Relaxed structures from a DFT study of HF adsorbed on bare Mo(110)

They can include metastable forms and reference structures, such as a clean host or a free molecule. Learned potentials proposed many of the starting structures, and made any amorphous part.

A slab (FHMo64), relaxed in r2SCAN+rVV10 with the first 32 atoms held:
66
Lattice="10.8912 0 0 -3.6304 10.2683 0 0 0 24" pbc="T T F"
Mo 0.908 1.284 5
Mo 3.63 1.284 5
Mo 6.353 1.284 5
Mo 9.076 1.284 5
Mo 0 3.851 5
Mo 2.723 3.851 5
Mo 5.446 3.851 5
Mo 8.168 3.851 5
Mo -0.908 6.418 5
Mo 1.815 6.418 5
Mo 4.538 6.418 5
Mo 7.261 6.418 5
Mo -1.815 8.985 5
Mo 0.908 8.985 5
Mo 3.63 8.985 5
Mo 6.353 8.985 5
Mo 0 0 7.223
Mo 2.723 0 7.223
Mo 5.446 0 7.223
Mo 8.168 0 7.223
Mo -0.908 2.567 7.223
Mo 1.815 2.567 7.223
Mo 4.538 2.567 7.223
Mo 7.261 2.567 7.223
Mo -1.815 5.134 7.223
Mo 0.908 5.134 7.223
Mo 3.63 5.134 7.223
Mo 6.353 5.134 7.223
Mo -2.723 7.701 7.223
Mo 0 7.701 7.223
Mo 2.723 7.701 7.223
Mo 5.446 7.701 7.223
Mo 0.91 1.289 9.447
Mo 4.533 6.414 9.448
Mo 3.629 1.28 9.457
Mo 6.354 1.282 9.457
Mo 9.074 1.283 9.452
Mo 8.169 3.85 9.455
Mo 0 3.851 9.451
Mo 2.723 3.85 9.454
Mo 5.448 3.853 9.457
Mo -0.915 6.423 9.458
Mo 1.814 6.417 9.451
Mo 7.264 6.42 9.458
Mo -1.816 8.981 9.458
Mo 0.909 8.984 9.455
Mo 3.63 8.986 9.452
Mo 6.36 8.98 9.457
Mo -0.005 0.018 11.564
Mo 2.727 0.009 11.584
Mo 5.452 -0.001 11.588
Mo 1.814 2.567 11.584
Mo 4.536 2.568 11.589
Mo 7.263 2.561 11.588
Mo 9.982 2.567 11.588
Mo 0.908 5.134 11.584
Mo 3.629 5.134 11.584
Mo 6.345 5.127 11.584
Mo 9.075 5.125 11.58
Mo -2.706 7.689 11.649
Mo 0.007 7.705 11.58
Mo 2.723 7.702 11.588
Mo 5.426 7.699 11.563
Mo 4.542 10.265 11.599
H 7.102 8.45 13.836
F 7.862 7.914 14.048

A slab (FHMo64), relaxed in r2SCAN+rVV10 with the first 32 atoms held:
66
Lattice="10.8912 0 0 -3.6304 10.2683 0 0 0 24" pbc="T T F"
Mo 0.908 1.284 5
Mo 3.63 1.284 5
Mo 6.353 1.284 5
Mo 9.076 1.284 5
Mo 0 3.851 5
Mo 2.723 3.851 5
Mo 5.446 3.851 5
Mo 8.168 3.851 5
Mo -0.908 6.418 5
Mo 1.815 6.418 5
Mo 4.538 6.418 5
Mo 7.261 6.418 5
Mo -1.815 8.985 5
Mo 0.908 8.985 5
Mo 3.63 8.985 5
Mo 6.353 8.985 5
Mo 0 0 7.223
Mo 2.723 0 7.223
Mo 5.446 0 7.223
Mo 8.168 0 7.223
Mo -0.908 2.567 7.223
Mo 1.815 2.567 7.223
Mo 4.538 2.567 7.223
Mo 7.261 2.567 7.223
Mo -1.815 5.134 7.223
Mo 0.908 5.134 7.223
Mo 3.63 5.134 7.223
Mo 6.353 5.134 7.223
Mo -2.723 7.701 7.223
Mo 0 7.701 7.223
Mo 2.723 7.701 7.223
Mo 5.446 7.701 7.223
Mo 9.077 1.285 9.45
Mo 0.907 1.285 9.454
Mo 3.63 1.284 9.452
Mo 6.354 1.284 9.457
Mo 2.723 3.85 9.455
Mo 0.003 3.854 9.455
Mo 5.447 3.851 9.452
Mo 8.17 3.851 9.454
Mo -0.909 6.418 9.455
Mo 1.815 6.417 9.451
Mo 4.53 6.423 9.458
Mo 7.261 6.417 9.452
Mo -1.815 8.986 9.452
Mo 0.915 8.979 9.458
Mo 3.628 8.981 9.458
Mo 6.353 8.985 9.457
Mo 0 0.002 11.592
Mo 2.725 0 11.586
Mo 5.45 0.018 11.576
Mo 8.179 0.015 11.589
Mo 1.815 2.563 11.586
Mo 4.539 2.569 11.586
Mo 7.263 2.568 11.592
Mo 9.98 2.562 11.588
Mo 0.9 5.123 11.581
Mo 3.631 5.127 11.573
Mo 6.353 5.136 11.586
Mo 9.073 5.132 11.586
Mo -2.721 7.702 11.586
Mo -0.007 7.7 11.573
Mo 2.719 7.696 11.643
Mo 5.462 7.711 11.576
H 3.427 8.699 13.777
F 2.893 7.942 14.022

A slab (FHMo64), relaxed in r2SCAN+rVV10 with the first 32 atoms held:
66
Lattice="10.8912 0 0 -3.6304 10.2683 0 0 0 24" pbc="T T F"
Mo 0.908 1.284 5
Mo 3.63 1.284 5
Mo 6.353 1.284 5
Mo 9.076 1.284 5
Mo 0 3.851 5
Mo 2.723 3.851 5
Mo 5.446 3.851 5
Mo 8.168 3.851 5
Mo -0.908 6.418 5
Mo 1.815 6.418 5
Mo 4.538 6.418 5
Mo 7.261 6.418 5
Mo -1.815 8.985 5
Mo 0.908 8.985 5
Mo 3.63 8.985 5
Mo 6.353 8.985 5
Mo 0 0 7.223
Mo 2.723 0 7.223
Mo 5.446 0 7.223
Mo 8.168 0 7.223
Mo -0.908 2.567 7.223
Mo 1.815 2.567 7.223
Mo 4.538 2.567 7.223
Mo 7.261 2.567 7.223
Mo -1.815 5.134 7.223
Mo 0.908 5.134 7.223
Mo 3.63 5.134 7.223
Mo 6.353 5.134 7.223
Mo -2.723 7.701 7.223
Mo 0 7.701 7.223
Mo 2.723 7.701 7.223
Mo 5.446 7.701 7.223
Mo 0.899 1.285 9.448
Mo 6.356 1.281 9.449
Mo 5.451 3.843 9.442
Mo -0.911 6.418 9.449
Mo 7.258 6.414 9.45
Mo -1.817 8.986 9.447
Mo 3.626 8.994 9.448
Mo 3.636 1.286 9.452
Mo 9.076 1.283 9.457
Mo 8.169 3.849 9.454
Mo -0.01 3.854 9.455
Mo 2.721 3.86 9.471
Mo 1.815 6.42 9.472
Mo 4.53 6.423 9.459
Mo 0.91 8.988 9.45
Mo 6.351 8.983 9.456
Mo 2.729 0 11.583
Mo 10.878 0.019 11.582
Mo -0.902 2.57 11.595
Mo 1.794 2.558 11.594
Mo 4.542 2.564 11.597
Mo 7.252 2.571 11.579
Mo -1.79 5.138 11.591
Mo 3.698 5.108 11.631
Mo 6.33 5.139 11.582
Mo 0.832 5.183 11.618
Mo 2.685 7.718 11.622
Mo 5.456 7.704 11.571
Mo 8.159 7.699 11.59
Mo -0.076 7.759 11.586
Mo 1.82 10.239 11.585
Mo 4.537 10.259 11.586
H 3.244 3.414 12.71
F 2.409 6 13.083

A slab (FHMo64), relaxed in rev-vdW-DF2 with the first 32 atoms held:
66
Lattice="10.9054 0 0 -3.6351 10.2817 0 0 0 24.0312" pbc="T T F"
Mo 0.909 1.286 5.007
Mo 3.635 1.286 5.007
Mo 6.361 1.286 5.007
Mo 9.088 1.286 5.007
Mo 0 3.856 5.007
Mo 2.727 3.856 5.007
Mo 5.453 3.856 5.007
Mo 8.179 3.856 5.007
Mo -0.909 6.426 5.007
Mo 1.817 6.426 5.007
Mo 4.544 6.426 5.007
Mo 7.27 6.426 5.007
Mo -1.817 8.997 5.007
Mo 0.909 8.997 5.007
Mo 3.635 8.997 5.007
Mo 6.361 8.997 5.007
Mo 0 0 7.232
Mo 2.727 0 7.232
Mo 5.453 0 7.232
Mo 8.179 0 7.232
Mo -0.909 2.57 7.232
Mo 1.817 2.57 7.232
Mo 4.544 2.57 7.232
Mo 7.27 2.57 7.232
Mo -1.817 5.141 7.232
Mo 0.909 5.141 7.232
Mo 3.635 5.141 7.232
Mo 6.361 5.141 7.232
Mo -2.727 7.711 7.232
Mo 0 7.711 7.232
Mo 2.727 7.711 7.232
Mo 5.453 7.711 7.232
Mo 0.908 1.284 9.462
Mo 3.628 1.29 9.468
Mo 6.361 1.285 9.463
Mo 9.086 1.285 9.465
Mo 0.007 3.85 9.468
Mo 2.724 3.852 9.47
Mo 5.453 3.857 9.467
Mo 8.179 3.857 9.463
Mo -0.909 6.426 9.463
Mo 1.819 6.426 9.467
Mo 4.545 6.428 9.459
Mo 7.27 6.427 9.465
Mo -1.817 8.995 9.465
Mo 0.91 8.997 9.463
Mo 3.636 8.996 9.464
Mo 6.364 9.001 9.465
Mo 5.452 0.002 11.598
Mo 1.814 2.565 11.649
Mo 4.56 2.581 11.59
Mo 7.271 2.572 11.6
Mo 9.99 2.568 11.586
Mo -1.816 5.141 11.598
Mo 6.361 5.142 11.604
Mo 0.913 5.159 11.59
Mo 3.644 5.154 11.603
Mo 0.001 7.713 11.6
Mo 2.728 7.711 11.604
Mo 5.449 7.706 11.6
Mo 8.178 7.708 11.599
Mo -0.909 10.275 11.586
Mo 4.541 10.28 11.599
Mo 7.263 10.272 11.595
H 2.547 3.616 13.766
F 2.018 2.858 14.068

A slab (FHMo64), relaxed in vdW-DF2 with the first 32 atoms held:
66
Lattice="11.1831 0 0 -3.7277 10.5435 0 0 0 24.6432" pbc="T T F"
Mo 0.932 1.318 5.134
Mo 3.727 1.318 5.134
Mo 6.523 1.318 5.134
Mo 9.319 1.318 5.134
Mo 0 3.954 5.134
Mo 2.796 3.954 5.134
Mo 5.592 3.954 5.134
Mo 8.387 3.954 5.134
Mo -0.932 6.59 5.134
Mo 1.864 6.59 5.134
Mo 4.66 6.59 5.134
Mo 7.456 6.59 5.134
Mo -1.864 9.226 5.134
Mo 0.932 9.226 5.134
Mo 3.727 9.226 5.134
Mo 6.523 9.226 5.134
Mo 0 0 7.417
Mo 2.796 0 7.417
Mo 5.592 0 7.417
Mo 8.387 0 7.417
Mo -0.932 2.636 7.417
Mo 1.864 2.636 7.417
Mo 4.66 2.636 7.417
Mo 7.456 2.636 7.417
Mo -1.864 5.272 7.417
Mo 0.932 5.272 7.417
Mo 3.727 5.272 7.417
Mo 6.523 5.272 7.417
Mo -2.796 7.907 7.417
Mo 0 7.907 7.417
Mo 2.796 7.907 7.417
Mo 5.592 7.907 7.417
Mo 0.932 1.318 9.71
Mo 3.721 1.322 9.712
Mo 6.524 1.317 9.707
Mo 9.318 1.318 9.71
Mo 0.006 3.949 9.712
Mo 2.793 3.95 9.716
Mo 5.592 3.955 9.712
Mo 8.387 3.955 9.708
Mo -0.933 6.59 9.707
Mo 1.865 6.59 9.712
Mo 4.661 6.591 9.705
Mo 7.455 6.591 9.71
Mo -1.863 9.225 9.71
Mo 0.934 9.226 9.708
Mo 3.729 9.226 9.709
Mo 6.527 9.23 9.71
Mo 5.591 0.001 11.896
Mo 1.861 2.632 11.939
Mo 4.677 2.644 11.887
Mo 7.456 2.637 11.898
Mo 10.244 2.634 11.885
Mo -1.862 5.272 11.896
Mo 0.935 5.291 11.887
Mo 3.736 5.283 11.901
Mo 6.522 5.274 11.901
Mo 0.001 7.908 11.898
Mo 2.799 7.907 11.901
Mo 5.588 7.902 11.899
Mo 8.386 7.904 11.896
Mo -0.931 10.535 11.885
Mo 4.657 10.542 11.896
Mo 7.448 10.533 11.893
H 2.578 3.668 14.339
F 2.046 2.901 14.547

A slab (FHMo64), relaxed in RPBE with the first 32 atoms held:
66
Lattice="10.9969 0 0 -3.6656 10.3679 0 0 0 24.2328" pbc="T T F"
Mo 0.917 1.297 5.049
Mo 3.665 1.297 5.049
Mo 6.415 1.297 5.049
Mo 9.164 1.297 5.049
Mo 0 3.888 5.049
Mo 2.749 3.888 5.049
Mo 5.499 3.888 5.049
Mo 8.247 3.888 5.049
Mo -0.917 6.48 5.049
Mo 1.833 6.48 5.049
Mo 4.582 6.48 5.049
Mo 7.331 6.48 5.049
Mo -1.833 9.072 5.049
Mo 0.917 9.072 5.049
Mo 3.665 9.072 5.049
Mo 6.415 9.072 5.049
Mo 0 0 7.293
Mo 2.749 0 7.293
Mo 5.499 0 7.293
Mo 8.247 0 7.293
Mo -0.917 2.592 7.293
Mo 1.833 2.592 7.293
Mo 4.582 2.592 7.293
Mo 7.331 2.592 7.293
Mo -1.833 5.184 7.293
Mo 0.917 5.184 7.293
Mo 3.665 5.184 7.293
Mo 6.415 5.184 7.293
Mo -2.749 7.776 7.293
Mo 0 7.776 7.293
Mo 2.749 7.776 7.293
Mo 5.499 7.776 7.293
Mo 0.914 1.292 9.543
Mo 3.666 1.296 9.55
Mo 6.414 1.296 9.549
Mo 9.164 1.296 9.548
Mo 2.749 3.888 9.55
Mo 5.498 3.887 9.55
Mo 8.247 3.888 9.549
Mo -0.915 6.479 9.55
Mo 4.584 6.483 9.543
Mo 7.331 6.48 9.548
Mo -1.833 9.072 9.548
Mo 0.916 9.072 9.549
Mo 3.665 9.072 9.548
Mo 6.415 9.072 9.548
Mo 0 3.888 9.55
Mo 1.833 6.479 9.55
Mo 0.001 0.002 11.689
Mo 2.749 0.001 11.694
Mo 5.498 0.001 11.692
Mo 8.248 -0.001 11.692
Mo -0.915 2.592 11.693
Mo 1.831 2.589 11.692
Mo 4.579 2.594 11.7
Mo 7.33 2.592 11.692
Mo -1.832 5.183 11.693
Mo 0.918 5.183 11.7
Mo 3.668 5.186 11.692
Mo 6.413 5.183 11.694
Mo -2.75 7.776 11.692
Mo 0 7.775 11.693
Mo 2.749 7.774 11.694
Mo 5.497 7.774 11.689
H 2.876 3.783 14.202
F 2.859 3.771 15.149

A slab (FHMo64), relaxed in rev-vdW-DF2 with the first 32 atoms held:
66
Lattice="10.9054 0 0 -3.6351 10.2817 0 0 0 24.0312" pbc="T T F"
Mo 0.909 1.286 5.007
Mo 3.635 1.286 5.007
Mo 6.361 1.286 5.007
Mo 9.088 1.286 5.007
Mo 0 3.856 5.007
Mo 2.727 3.856 5.007
Mo 5.453 3.856 5.007
Mo 8.179 3.856 5.007
Mo -0.909 6.426 5.007
Mo 1.817 6.426 5.007
Mo 4.544 6.426 5.007
Mo 7.27 6.426 5.007
Mo -1.817 8.997 5.007
Mo 0.909 8.997 5.007
Mo 3.635 8.997 5.007
Mo 6.361 8.997 5.007
Mo 0 0 7.232
Mo 2.727 0 7.232
Mo 5.453 0 7.232
Mo 8.179 0 7.232
Mo -0.909 2.57 7.232
Mo 1.817 2.57 7.232
Mo 4.544 2.57 7.232
Mo 7.27 2.57 7.232
Mo -1.817 5.141 7.232
Mo 0.909 5.141 7.232
Mo 3.635 5.141 7.232
Mo 6.361 5.141 7.232
Mo -2.727 7.711 7.232
Mo 0 7.711 7.232
Mo 2.727 7.711 7.232
Mo 5.453 7.711 7.232
Mo 0.9 1.287 9.457
Mo 3.64 1.287 9.463
Mo 6.365 1.282 9.459
Mo 9.088 1.285 9.468
Mo 5.457 3.849 9.454
Mo -0.01 3.859 9.465
Mo 2.724 3.866 9.483
Mo 8.18 3.853 9.464
Mo -0.912 6.426 9.46
Mo 1.818 6.427 9.482
Mo 4.535 6.432 9.469
Mo 7.267 6.422 9.46
Mo -1.821 8.999 9.457
Mo 0.911 8.999 9.46
Mo 3.631 9.005 9.459
Mo 6.359 8.995 9.466
Mo 2.73 0.002 11.596
Mo 10.895 0.017 11.595
Mo -0.902 2.572 11.609
Mo 1.791 2.564 11.605
Mo 4.557 2.56 11.607
Mo 7.261 2.576 11.592
Mo -1.794 5.143 11.603
Mo 3.703 5.114 11.643
Mo 6.341 5.146 11.594
Mo 0.834 5.193 11.63
Mo 2.686 7.73 11.632
Mo 5.462 7.717 11.583
Mo 8.168 7.711 11.603
Mo -0.075 7.767 11.597
Mo 1.823 10.254 11.599
Mo 4.543 10.274 11.599
H 3.252 3.411 12.725
F 2.426 6.005 13.122

A slab (FHMo64), relaxed in vdW-DF2 with the first 32 atoms held:
66
Lattice="11.1831 0 0 -3.7277 10.5435 0 0 0 24.6432" pbc="T T F"
Mo 0.932 1.318 5.134
Mo 3.727 1.318 5.134
Mo 6.523 1.318 5.134
Mo 9.319 1.318 5.134
Mo 0 3.954 5.134
Mo 2.796 3.954 5.134
Mo 5.592 3.954 5.134
Mo 8.387 3.954 5.134
Mo -0.932 6.59 5.134
Mo 1.864 6.59 5.134
Mo 4.66 6.59 5.134
Mo 7.456 6.59 5.134
Mo -1.864 9.226 5.134
Mo 0.932 9.226 5.134
Mo 3.727 9.226 5.134
Mo 6.523 9.226 5.134
Mo 0 0 7.417
Mo 2.796 0 7.417
Mo 5.592 0 7.417
Mo 8.387 0 7.417
Mo -0.932 2.636 7.417
Mo 1.864 2.636 7.417
Mo 4.66 2.636 7.417
Mo 7.456 2.636 7.417
Mo -1.864 5.272 7.417
Mo 0.932 5.272 7.417
Mo 3.727 5.272 7.417
Mo 6.523 5.272 7.417
Mo -2.796 7.907 7.417
Mo 0 7.907 7.417
Mo 2.796 7.907 7.417
Mo 5.592 7.907 7.417
Mo 0.922 1.321 9.702
Mo 3.733 1.321 9.709
Mo 6.526 1.316 9.701
Mo 9.321 1.317 9.712
Mo 5.597 3.945 9.694
Mo -0.009 3.958 9.713
Mo 2.794 3.966 9.731
Mo 8.388 3.952 9.709
Mo -0.936 6.592 9.701
Mo 1.865 6.591 9.731
Mo 4.65 6.594 9.717
Mo 7.453 6.586 9.705
Mo -1.867 9.229 9.7
Mo 0.933 9.229 9.703
Mo 3.721 9.235 9.705
Mo 6.52 9.224 9.711
Mo 2.799 0 11.891
Mo 11.17 0.021 11.895
Mo -0.92 2.628 11.909
Mo 1.829 2.628 11.906
Mo 4.676 2.624 11.905
Mo 7.437 2.644 11.887
Mo -1.832 5.27 11.902
Mo 0.825 5.329 11.929
Mo 6.494 5.279 11.896
Mo 2.748 7.948 11.931
Mo 5.605 7.921 11.879
Mo 8.376 7.906 11.899
Mo -0.081 7.969 11.898
Mo 1.872 10.509 11.897
Mo 4.662 10.537 11.896
Mo 3.831 5.232 11.95
H 3.338 3.468 13.022
F 2.51 6.151 13.434

A slab (FHMo64), relaxed in RPBE with the first 32 atoms held:
66
Lattice="10.9969 0 0 -3.6656 10.3679 0 0 0 24.2328" pbc="T T F"
Mo 0.917 1.297 5.049
Mo 3.665 1.297 5.049
Mo 6.415 1.297 5.049
Mo 9.164 1.297 5.049
Mo 0 3.888 5.049
Mo 2.749 3.888 5.049
Mo 5.499 3.888 5.049
Mo 8.247 3.888 5.049
Mo -0.917 6.48 5.049
Mo 1.833 6.48 5.049
Mo 4.582 6.48 5.049
Mo 7.331 6.48 5.049
Mo -1.833 9.072 5.049
Mo 0.917 9.072 5.049
Mo 3.665 9.072 5.049
Mo 6.415 9.072 5.049
Mo 0 0 7.293
Mo 2.749 0 7.293
Mo 5.499 0 7.293
Mo 8.247 0 7.293
Mo -0.917 2.592 7.293
Mo 1.833 2.592 7.293
Mo 4.582 2.592 7.293
Mo 7.331 2.592 7.293
Mo -1.833 5.184 7.293
Mo 0.917 5.184 7.293
Mo 3.665 5.184 7.293
Mo 6.415 5.184 7.293
Mo -2.749 7.776 7.293
Mo 0 7.776 7.293
Mo 2.749 7.776 7.293
Mo 5.499 7.776 7.293
Mo 0.908 1.298 9.541
Mo 3.671 1.297 9.546
Mo 6.417 1.294 9.542
Mo 5.5 3.882 9.537
Mo 8.249 3.886 9.548
Mo -0.92 6.481 9.541
Mo 7.329 6.476 9.542
Mo -1.835 9.074 9.54
Mo 0.92 9.074 9.543
Mo 3.661 9.082 9.541
Mo 6.413 9.07 9.55
Mo 9.165 1.296 9.552
Mo -0.008 3.891 9.552
Mo 2.75 3.897 9.566
Mo 1.835 6.482 9.566
Mo 4.572 6.486 9.554
Mo 10.987 0.018 11.689
Mo -0.91 2.588 11.703
Mo 1.809 2.581 11.702
Mo 4.588 2.587 11.704
Mo 7.319 2.598 11.686
Mo -1.813 5.187 11.697
Mo 0.837 5.227 11.711
Mo 6.392 5.187 11.688
Mo -0.069 7.826 11.692
Mo 2.706 7.79 11.728
Mo 5.512 7.785 11.674
Mo 8.243 7.772 11.695
Mo 1.839 10.34 11.692
Mo -0.909 10.364 11.689
Mo 4.582 10.363 11.692
Mo 3.732 5.162 11.751
H 3.28 3.431 12.821
F 2.535 6.093 13.284
